Relaxed structures: Pbca PdS2(001) on P42/mnm SnO2(100)

3 cells of PdS2(001) on 6 of SnO2(100), with [010] along [01-1]; the film is strained by +3.8% and −3.7% in the plane and +0.5% along its normal. The learned potential PET-MAD placed the film on the substrate, for up to three pairs of terminations. DFT then relaxed up to 6 Å on each side of the interface, with the rest of the substrate held and the rest of the film rigid, and the same atoms of each slab alone.

The interface (96 O, 36 Pd, 72 S and 48 Sn atoms), relaxed in r2SCAN+rVV10:
252
Lattice="3.2048 4.7519 0 -12.8193 9.5039 0 0 0 56" pbc="T T F"
O -0.001 1.725 7.284
O -6.41 6.477 7.284
O -3.206 6.477 7.284
O -0.001 6.477 7.284
O -9.615 11.229 7.284
O -6.41 11.229 7.284
Sn -1.603 2.321 8.319
Sn -8.013 7.073 8.319
Sn -4.808 7.073 8.319
Sn -1.603 7.073 8.319
Sn -11.218 11.825 8.319
Sn -8.013 11.825 8.319
O -3.205 3.425 9.178
O 0 3.425 9.178
O -9.614 8.177 9.178
O -6.41 8.177 9.178
O -3.205 8.177 9.178
O -9.614 12.929 9.178
O -4.809 5.725 9.836
O -1.604 5.725 9.836
O 1.601 5.725 9.836
O -11.218 10.477 9.836
O -8.013 10.477 9.836
O -4.809 10.477 9.836
Sn -0.001 0.005 10.72
Sn -6.411 4.757 10.72
Sn -3.206 4.757 10.72
Sn -0.001 4.757 10.72
Sn -9.616 9.509 10.72
Sn -6.411 9.509 10.72
O -4.809 3.822 11.628
O -1.604 3.822 11.628
O 1.601 3.822 11.628
O -11.218 8.574 11.628
O -8.013 8.574 11.628
O -4.809 8.574 11.628
O 0 1.451 12.18
O -6.41 6.203 12.18
O -3.205 6.203 12.18
O 0 6.203 12.18
O -9.614 10.955 12.18
O -6.41 10.955 12.18
Sn -1.602 2.376 13.092
Sn 1.602 2.376 13.092
Sn -8.012 7.128 13.092
Sn -4.807 7.128 13.092
Sn -1.602 7.128 13.092
Sn -8.012 11.88 13.092
O -3.205 3.299 14.016
O 0 3.3 14.016
O -9.614 8.052 14.016
O -6.41 8.052 14.016
O -3.205 8.052 14.016
O -9.614 12.803 14.016
O -4.807 5.676 14.545
O -1.602 5.676 14.545
O 1.602 5.676 14.545
O -11.217 10.427 14.545
O -8.012 10.427 14.545
O -4.807 10.427 14.545
Sn 0 0 15.468
Sn -6.41 4.752 15.468
Sn -3.205 4.752 15.468
Sn 0 4.752 15.468
Sn -9.614 9.504 15.468
Sn -6.41 9.504 15.468
O -4.807 3.828 16.392
O -1.602 3.828 16.392
O 1.602 3.828 16.392
O -11.217 8.58 16.392
O -8.012 8.58 16.392
O -4.807 8.58 16.392
O 0 1.452 16.921
O -6.41 6.204 16.921
O -3.205 6.204 16.921
O 0 6.204 16.921
O -9.614 10.956 16.921
O -6.41 10.956 16.921
Sn -1.602 2.376 17.844
Sn 1.602 2.376 17.844
Sn -8.012 7.128 17.844
Sn -4.807 7.128 17.844
Sn -1.602 7.128 17.844
Sn -8.012 11.88 17.844
O -3.205 3.299 18.768
O 0 3.3 18.768
O -9.614 8.052 18.768
O -6.41 8.052 18.768
O -3.205 8.052 18.768
O -9.614 12.803 18.768
O -4.807 5.676 19.297
O -1.602 5.676 19.297
O 1.602 5.676 19.297
O -11.217 10.427 19.297
O -8.012 10.427 19.297
O -4.807 10.427 19.297
Sn 0 0 20.22
Sn -6.41 4.752 20.22
Sn -3.205 4.752 20.22
Sn 0 4.752 20.22
Sn -9.614 9.504 20.22
Sn -6.41 9.504 20.22
O -4.806 3.827 21.143
O -1.602 3.825 21.145
O 1.602 3.826 21.145
O -11.218 8.576 21.137
O -8.012 8.578 21.134
O -4.806 8.578 21.136
O 0.002 1.438 21.702
O -6.408 6.192 21.688
O -3.202 6.192 21.691
O 0.003 6.191 21.697
O -9.616 10.939 21.702
O -6.414 10.941 21.693
Sn -1.602 2.375 22.602
Sn 1.602 2.382 22.603
Sn -8.012 7.135 22.58
Sn -4.805 7.132 22.584
Sn -1.601 7.132 22.595
Sn -8.015 11.886 22.592
O -3.205 3.346 23.497
O -0.003 3.345 23.5
O -9.614 8.105 23.47
O -6.406 8.104 23.471
O -3.208 8.101 23.484
O -9.611 12.855 23.493
O -4.809 5.819 24.148
O -1.602 5.801 24.142
O -4.81 10.554 24.12
O 1.604 5.811 24.174
O -11.214 10.555 24.161
O -8.011 10.572 24.165
Sn -3.211 4.705 24.991
Sn -0.002 4.694 25.004
Sn -9.607 9.438 24.984
Sn -6.407 9.451 24.972
Sn -3.221 9.462 24.976
Sn -9.6 14.193 25.014
O 1.609 4.047 26.019
O -4.834 4.082 26.008
O -11.188 8.814 26.043
O -7.997 8.753 25.968
O -1.616 4.121 26.063
O -4.818 8.881 26.05
S -8.55 6.92 28.343
S -8.214 10.312 28.339
S -0.028 0.649 28.545
S -3.845 7.036 28.508
S -4.166 3.727 28.681
S 0.314 3.963 28.678
Pd -9.85 8.739 29.007
Pd -6.132 9.529 28.963
Pd -5.556 5.547 29.108
Pd -10.392 12.72 29.161
Pd -1.3 2.403 29.367
Pd -1.832 6.357 29.368
S -6.928 7.366 29.574
S -4.068 8.796 29.656
S -11.15 10.537 29.699
S -8.284 11.954 29.679
S -2.637 4.207 30.002
S 0.254 5.606 29.99
S -0.469 2.639 32.324
S 2.404 4.055 32.295
S -4.762 5.822 32.303
S -1.886 7.232 32.305
S -9.027 8.98 32.294
S -6.148 10.392 32.279
Pd -3.418 4.017 32.912
Pd 0.321 4.807 32.917
Pd -7.697 7.182 32.924
Pd -3.957 7.973 32.93
Pd -11.965 10.346 32.934
Pd -8.226 11.138 32.919
S -2.094 2.215 33.547
S -6.367 5.382 33.547
S -10.64 8.55 33.547
S -1.754 5.546 33.562
S -6.027 8.714 33.562
S -10.3 11.882 33.562
S 0.038 0.628 36.106
S -4.235 3.796 36.106
S 0.382 3.958 36.091
S -8.508 6.964 36.106
S -3.891 7.126 36.091
S -8.164 10.294 36.091
Pd -1.286 2.424 36.727
Pd -5.559 5.592 36.727
Pd -1.821 6.386 36.723
Pd -9.832 8.76 36.727
Pd -6.094 9.554 36.723
Pd -10.367 12.722 36.723
S -2.617 4.222 37.34
S -6.89 7.39 37.34
S -11.163 10.558 37.34
S 0.247 5.639 37.354
S -4.026 8.807 37.354
S -8.299 11.975 37.354
S -0.476 2.64 39.898
S 2.385 4.059 39.883
S -4.749 5.808 39.898
S -1.888 7.227 39.883
S -9.022 8.976 39.898
S -6.161 10.395 39.883
Pd -3.422 4.01 40.511
Pd 0.317 4.806 40.513
Pd -7.695 7.178 40.511
Pd -3.956 7.974 40.513
Pd -11.968 10.346 40.511
Pd -8.229 11.142 40.513
S -2.094 2.215 41.129
S -6.367 5.382 41.129
S -1.754 5.546 41.144
S -10.64 8.55 41.129
S -6.027 8.714 41.144
S -10.3 11.882 41.144
S 0.038 0.628 43.689
S -4.235 3.796 43.689
S 0.382 3.958 43.674
S -8.508 6.964 43.689
S -3.891 7.126 43.674
S -8.164 10.294 43.674
Pd -1.286 2.424 44.31
Pd -5.559 5.592 44.31
Pd -1.821 6.386 44.306
Pd -9.832 8.76 44.31
Pd -6.094 9.554 44.306
Pd -10.367 12.722 44.306
S -2.618 4.225 44.914
S 0.251 5.641 44.929
S -6.891 7.393 44.914
S -4.022 8.809 44.929
S -11.165 10.561 44.914
S -8.295 11.977 44.929
S 2.37 4.043 47.445
S -1.903 7.211 47.445
S -6.176 10.379 47.445
S -0.496 2.627 47.452
S -4.769 5.795 47.452
S -9.042 8.963 47.452
Pd -3.433 3.992 48.04
Pd 0.292 4.793 48.043
Pd -7.706 7.16 48.04
Pd -3.981 7.961 48.043
Pd -11.979 10.328 48.04
Pd -8.254 11.129 48.043
S -2.11 2.193 48.688
S -6.383 5.361 48.688
S -1.778 5.527 48.71
S -10.656 8.529 48.688
S -6.052 8.695 48.71
S -10.325 11.863 48.71

The strained slab of Pbca PdS2(001) alone (36 Pd and 72 S atoms), relaxed in r2SCAN+rVV10:
108
Lattice="3.2048 4.7519 0 -12.8193 9.5039 0 0 0 33.6" pbc="T T F"
S 0.032 0.616 6.712
S -4.242 3.784 6.712
S 0.365 3.95 6.699
S -8.515 6.952 6.713
S -3.909 7.117 6.7
S -8.181 10.286 6.701
Pd -1.286 2.414 7.373
Pd -5.559 5.582 7.374
Pd -1.839 6.388 7.375
Pd -9.832 8.751 7.375
Pd -6.112 9.556 7.377
Pd -10.385 12.724 7.376
S -2.627 4.222 7.959
S 0.248 5.633 7.973
S -6.9 7.39 7.961
S -4.025 8.801 7.975
S -11.174 10.558 7.96
S -8.299 11.97 7.975
S -0.478 2.648 10.489
S 2.396 4.062 10.477
S -4.751 5.816 10.49
S -1.877 7.23 10.477
S -9.024 8.984 10.49
S -6.15 10.398 10.477
Pd -3.42 4.016 11.107
Pd 0.32 4.807 11.107
Pd -7.693 7.184 11.107
Pd -3.953 7.975 11.107
Pd -11.966 10.352 11.107
Pd -8.226 11.143 11.107
S -2.094 2.217 11.729
S -6.367 5.385 11.729
S -1.753 5.548 11.744
S -10.64 8.552 11.729
S -6.027 8.716 11.744
S -10.3 11.884 11.744
S 0.039 0.63 14.289
S -4.234 3.798 14.289
S 0.382 3.96 14.274
S -8.507 6.966 14.289
S -3.891 7.128 14.274
S -8.164 10.296 14.274
Pd -1.286 2.426 14.91
Pd -5.559 5.594 14.91
Pd -1.82 6.388 14.906
Pd -9.832 8.762 14.91
Pd -6.093 9.556 14.906
Pd -10.366 12.724 14.906
S -2.616 4.224 15.522
S 0.248 5.641 15.537
S -6.889 7.392 15.522
S -4.025 8.809 15.537
S -11.162 10.56 15.522
S -8.299 11.977 15.537
S -0.475 2.642 18.08
S 2.386 4.061 18.065
S -4.748 5.81 18.08
S -1.888 7.229 18.065
S -9.022 8.978 18.08
S -6.161 10.397 18.065
Pd -3.422 4.012 18.694
Pd 0.318 4.808 18.695
Pd -7.695 7.18 18.694
Pd -3.955 7.976 18.695
Pd -11.968 10.348 18.694
Pd -8.228 11.144 18.695
S -2.094 2.217 19.311
S -6.367 5.385 19.311
S -1.753 5.548 19.326
S -10.64 8.552 19.311
S -6.027 8.716 19.326
S -10.3 11.884 19.326
S 0.039 0.63 21.871
S -4.234 3.798 21.871
S 0.382 3.96 21.856
S -8.507 6.966 21.871
S -3.891 7.128 21.856
S -8.164 10.296 21.856
Pd -1.286 2.426 22.492
Pd -5.559 5.594 22.492
Pd -1.82 6.388 22.488
Pd -9.832 8.762 22.492
Pd -6.093 9.556 22.488
Pd -10.366 12.724 22.488
S -2.618 4.227 23.096
S 0.251 5.643 23.111
S -6.891 7.395 23.096
S -4.022 8.811 23.111
S -11.164 10.563 23.096
S -8.295 11.979 23.111
S -0.496 2.629 25.634
S 2.371 4.045 25.627
S -4.769 5.797 25.634
S -1.903 7.213 25.627
S -9.042 8.965 25.634
S -6.176 10.38 25.627
Pd -3.433 3.994 26.223
Pd 0.293 4.795 26.225
Pd -7.706 7.162 26.223
Pd -3.98 7.963 26.225
Pd -11.979 10.33 26.223
Pd -8.253 11.131 26.225
S -2.109 2.195 26.87
S -6.383 5.363 26.87
S -1.778 5.529 26.892
S -10.656 8.531 26.87
S -6.051 8.697 26.892
S -10.324 11.865 26.892
